Relaxed structures: In0.625Al0.375As/GaAs0.3125Sb0.6875 on InP(001)

Each layer is strained to the substrate's lattice, and an alloy is one quasirandom cell.

A superlattice of the two layers (Al7As33Ga24In17Sb15), relaxed in r2SCAN:
96
Lattice="8.3226 0 0 0 8.3226 0 0 0 36.0172" pbc="T T T"
In 0.036 4.171 0.615
Al 4.132 4.27 0.677
In 0.013 8.317 0.676
In 4.152 8.238 0.76
As 6.152 4.19 2.067
As 2.179 4.192 2.151
As 2.058 8.311 2.301
As 6.268 8.31 2.258
In 6.203 2.142 3.714
In 2.123 2.131 3.784
In 2.098 6.206 3.828
In 6.23 6.192 3.756
As 8.294 2.204 5.28
As 8.295 6.13 5.334
As 4.196 2.089 5.396
As 4.197 6.241 5.406
Al 4.204 0.005 6.743
In 8.269 0.018 6.748
Al 4.2 4.162 6.74
Al 8.278 4.153 6.752
As 2.082 4.158 7.995
As 2.188 0.005 8.111
As 6.233 4.159 8.181
As 6.12 0.005 8.297
In 2.122 2.124 9.622
Al 6.204 2.118 9.614
In 2.12 6.2 9.616
Al 6.205 6.207 9.61
As 8.219 2.091 11.002
As 8.219 6.232 11.001
As 4.272 2.205 11.13
As 4.271 6.119 11.13
In 4.199 0.003 12.56
In 8.281 0 12.56
Al 4.21 4.159 12.619
In 8.27 4.161 12.597
As 2.175 4.155 14.003
As 2.081 0.004 14.072
As 6.14 4.156 14.14
As 6.239 0.004 14.165
In 2.096 2.097 15.631
In 2.114 6.224 15.612
In 6.225 2.072 15.732
In 6.211 6.249 15.714
As 0.036 6.254 17.198
As 0.034 2.067 17.253
As 4.124 2.055 17.291
As 4.125 6.261 17.291
Ga 0.015 4.188 18.534
Ga 4.146 4.156 18.597
Ga 0.084 8.292 18.62
Ga 4.066 8.32 18.696
Sb 2.054 4.17 20.128
Sb 6.268 4.18 20.111
As 2.047 8.294 20.128
Sb 6.265 8.304 20.156
Ga 1.988 1.98 21.552
Ga 2.068 6.318 21.635
Ga 6.357 2.103 21.663
Ga 6.248 6.22 21.738
As 0.045 2.08 23.069
Sb 4.138 2.079 23.053
As 0.03 6.24 23.071
As 4.127 6.233 23.061
Ga 0.007 8.319 24.416
Ga 0.096 4.167 24.479
Ga 4.059 4.248 24.543
Ga 4.16 8.223 24.481
As 2.064 4.181 25.987
Sb 6.253 4.177 26.015
Sb 2.069 8.312 26.003
Sb 6.258 8.305 26
Ga 2.079 2.187 27.449
Ga 2.068 6.145 27.469
Ga 6.241 2.063 27.565
Ga 6.259 6.26 27.594
Sb 0.038 2.072 29.095
Sb 4.121 2.079 29.087
Sb 4.123 6.239 29.09
Sb 0.044 6.251 29.097
Ga 4.166 4.157 30.647
Ga 8.319 4.175 30.622
Ga 0.121 8.307 30.707
Ga 4.038 8.321 30.695
Sb 2.067 4.164 32.175
Sb 6.257 4.173 32.193
As 2.083 8.297 32.208
Sb 6.237 8.305 32.161
Ga 2.018 1.989 33.629
Ga 6.327 2.069 33.714
Ga 2.093 6.305 33.703
Ga 6.222 6.246 33.783
As 0.034 2.052 35.075
As 0.018 6.271 35.069
Sb 4.144 2.137 35.157
As 4.136 6.186 35.152
